Relaxed surfaces of Fr2Te (P63/mmc)

Miller indices refer to the conventional cell with roughly a = 6.5 Å, c = 8.2 Å. A slab's termination, or an adsorbate's site, needn't be the most stable one. Unless it was free, the lattice is the bulk crystal's, which may come from another functional.

A (11-22) slab (20 Fr and 10 Te atoms), relaxed in r2SCAN+rVV10 with the first 8 atoms held:
30
Lattice="10.4705 0 0 0 11.182 0 0 0 29.4067" pbc="T T F"
Fr 9.735 0 13.433
Fr 4.5 5.591 13.433
Te 6.122 1.864 14.703
Te 0.887 3.727 14.703
Fr 0.887 7.455 14.703
Fr 6.122 9.318 14.703
Fr 2.509 0 15.974
Fr 7.744 5.591 15.974
Fr 2.303 2.223 7.6
Fr 5.601 7.376 9.493
Fr 0.279 9.174 9.55
Te 10.04 1.592 9.933
Te 4.598 3.865 9.891
Fr 6.372 0.298 10.847
Fr 1.066 5.25 11.056
Te 3.147 8.975 11.949
Fr 7.942 3.895 12.015
Te 8.344 7.714 12.063
Fr 2.843 1.608 12.265
Fr 9.401 1.608 17.141
Te 3.9 7.714 17.344
Fr 4.301 3.895 17.392
Te 9.097 8.975 17.458
Fr 0.707 5.25 18.351
Fr 5.872 0.298 18.559
Te 2.204 1.592 19.474
Te 7.645 3.865 19.516
Fr 6.643 7.376 19.913
Fr 1.495 9.174 19.857
Fr 9.941 2.223 21.807

A (11-22) slab (20 Fr and 10 Te atoms), relaxed in r2SCAN+rVV10 with the first 12 atoms held:
30
Lattice="10.4705 0 0 0 11.182 0 0 0 28.1361" pbc="T T F"
Fr 6.49 0 12.162
Fr 1.255 5.591 12.162
Fr 2.877 1.864 13.433
Fr 8.112 3.727 13.433
Te 8.112 7.455 13.433
Te 2.877 9.318 13.433
Fr 9.735 0 14.703
Fr 4.5 5.591 14.703
Te 6.122 1.864 15.974
Te 0.887 3.727 15.974
Fr 0.887 7.455 15.974
Fr 6.122 9.318 15.974
Fr 7.635 2.012 8.401
Fr 2.4 3.579 8.401
Te 1.487 7.083 8.761
Te 6.723 9.69 8.761
Fr 8.287 6.226 9.048
Fr 3.052 10.547 9.048
Fr 4.8 7.281 10.813
Fr 10.035 9.492 10.813
Te 10.391 2.045 11.021
Te 5.156 3.546 11.021
Fr 7.921 5.82 16.965
Fr 2.685 10.954 16.965
Fr 9.004 2.035 18.417
Fr 3.769 3.556 18.417
Te 4.322 7.241 18.526
Te 9.557 9.532 18.526
Fr 1.048 6.873 20.125
Fr 6.283 9.9 20.125

A (10-10) slab (12 Fr and 6 Te atoms), relaxed in r2SCAN+rVV10 with the first 8 atoms held:
18
Lattice="6.456 0 0 0 8.2433 0 0 0 33.4731" pbc="T T F"
Fr 3.228 0 13.941
Fr 3.228 4.122 13.941
Te 0 2.061 15.805
Fr 0 6.182 15.805
Fr 3.228 2.061 17.668
Te 3.228 6.182 17.668
Fr 0 0 19.532
Fr 0 4.122 19.532
Fr 0 4.01 8.859
Fr 3.228 6.749 9.995
Te 3.228 2.464 10.194
Fr 0 1.849 12.061
Te 0 6.182 12.063
Te 3.228 2.061 21.41
Fr 3.228 5.97 21.412
Te 0 6.585 23.279
Fr 0 2.627 23.478
Fr 3.228 8.132 24.614

A (11-24) slab (24 Fr and 12 Te atoms), relaxed in r2SCAN+rVV10 with the first 12 atoms held:
36
Lattice="11.182 0 0 0 15.3189 0 0 0 25.3851" pbc="T T F"
Fr 0 2.218 11.824
Te 1.864 6.048 11.824
Fr 9.318 6.048 11.824
Fr 0 9.877 11.824
Fr 1.864 13.707 11.824
Te 9.318 13.707 11.824
Fr 3.727 3.327 13.561
Te 7.455 3.327 13.561
Fr 5.591 7.157 13.561
Te 3.727 10.986 13.561
Fr 7.455 10.986 13.561
Fr 5.591 14.816 13.561
Fr 10.481 7.518 8.106
Fr 0.701 15.177 8.106
Fr 2.154 4.207 8.506
Fr 9.028 11.866 8.506
Te 9.699 3.685 8.563
Te 1.483 11.345 8.563
Fr 6.188 4.887 9.722
Fr 4.994 12.546 9.722
Te 3.704 1.177 10.055
Te 7.478 8.836 10.055
Fr 7.462 1.144 10.156
Fr 3.72 8.803 10.156
Fr 9.311 0.571 15.229
Fr 1.871 8.231 15.229
Te 1.887 0.538 15.33
Te 9.295 8.198 15.33
Fr 0.597 4.488 15.663
Fr 10.585 12.147 15.663
Te 4.108 5.689 16.822
Te 7.074 13.349 16.822
Fr 7.745 5.168 16.879
Fr 3.437 12.827 16.879
Fr 4.89 1.857 17.28
Fr 6.292 9.516 17.28

A (0001) slab (16 Fr and 8 Te atoms), relaxed in r2SCAN+rVV10 with the first 10 atoms held:
24
Lattice="6.456 0 0 0 11.182 0 0 0 33.1866" pbc="T T F"
Te 3.228 1.864 14.532
Fr 0 3.727 14.532
Te 0 7.455 14.532
Fr 3.228 9.318 14.532
Fr 0 0 16.593
Fr 3.228 5.591 16.593
Fr 3.228 1.864 18.654
Te 0 3.727 18.654
Fr 0 7.455 18.654
Te 3.228 9.318 18.654
Fr 0 0.224 8.482
Te 3.228 9.481 10.237
Fr 0 7.349 10.265
Te 0 3.621 10.536
Fr 3.228 1.971 10.726
Fr 3.228 5.692 12.234
Fr 0 11.122 12.528
Fr 3.228 5.651 20.659
Fr 0 11.081 20.952
Fr 0 3.62 22.461
Te 3.228 1.97 22.65
Te 0 7.292 22.949
Fr 3.228 9.424 22.922
Fr 3.228 5.367 24.704

A (11-23) slab (40 Fr and 20 Te atoms), relaxed in r2SCAN+rVV10 with the first 20 atoms held:
60
Lattice="13.8921 0 0 4.8914 20.4729 0 0 0 27.1618" pbc="T T F"
Fr 0.391 0.172 12.012
Fr 9.783 10.408 12.012
Fr 10.06 0.351 12.535
Te 7.06 7.175 12.535
Fr 5.56 10.588 12.535
Te 16.452 17.412 12.535
Fr 2.837 7.355 13.058
Fr 12.229 17.591 13.058
Fr 14.006 4.122 13.581
Te 12.506 7.534 13.581
Fr 9.506 14.358 13.581
Te 8.005 17.77 13.581
Fr 9.783 4.301 14.104
Fr 5.282 14.537 14.104
Te 7.06 1.068 14.627
Fr 5.56 4.48 14.627
Te 16.452 11.304 14.627
Fr 14.951 14.717 14.627
Fr 2.837 1.247 15.15
Fr 12.229 11.484 15.15
Fr 5.739 11.089 7.854
Fr 0.938 2.617 8.19
Fr 10.94 0.165 8.272
Te 5.607 19.557 8.387
Fr 14.625 16.457 9.4
Fr 5.144 6.19 9.477
Te 3.031 9.261 9.608
Fr 9.993 15.796 9.572
Te 12.425 19.341 9.641
Fr 14.32 6.193 10.069
Te 11.638 3.25 10.433
Fr 8.885 20.134 10.425
Te 7.218 13.174 10.492
Fr 5.688 16.648 10.536
Fr 10.17 6.584 10.596
Fr 6.996 2.46 11.006
Fr 16.653 13.147 11.032
Te 3.129 3.501 11.32
Te 12.666 13.799 11.478
Fr 14.029 10.331 11.636
Fr 4.883 18.541 15.505
Te 12.291 1.443 15.69
Te 7.94 11.714 15.84
Fr 6.077 8.268 16.051
Fr 14.961 18.344 16.348
Fr 10.223 18.869 16.546
Fr 14.969 8.473 16.642
Te 2.518 4.961 16.663
Fr 10.177 8.476 16.727
Te 11.797 15.565 16.77
Fr 7.738 15.526 17.117
Te 3.811 15.62 17.511
Fr 12.693 4.747 17.593
Te 8.255 5.406 17.563
Fr 9.083 1.835 17.693
Fr 4.516 11.986 17.726
Te 12.804 10.476 18.767
Fr 14.5 13.878 18.899
Fr 10.063 12.736 18.961
Fr 5.066 4.758 19.31
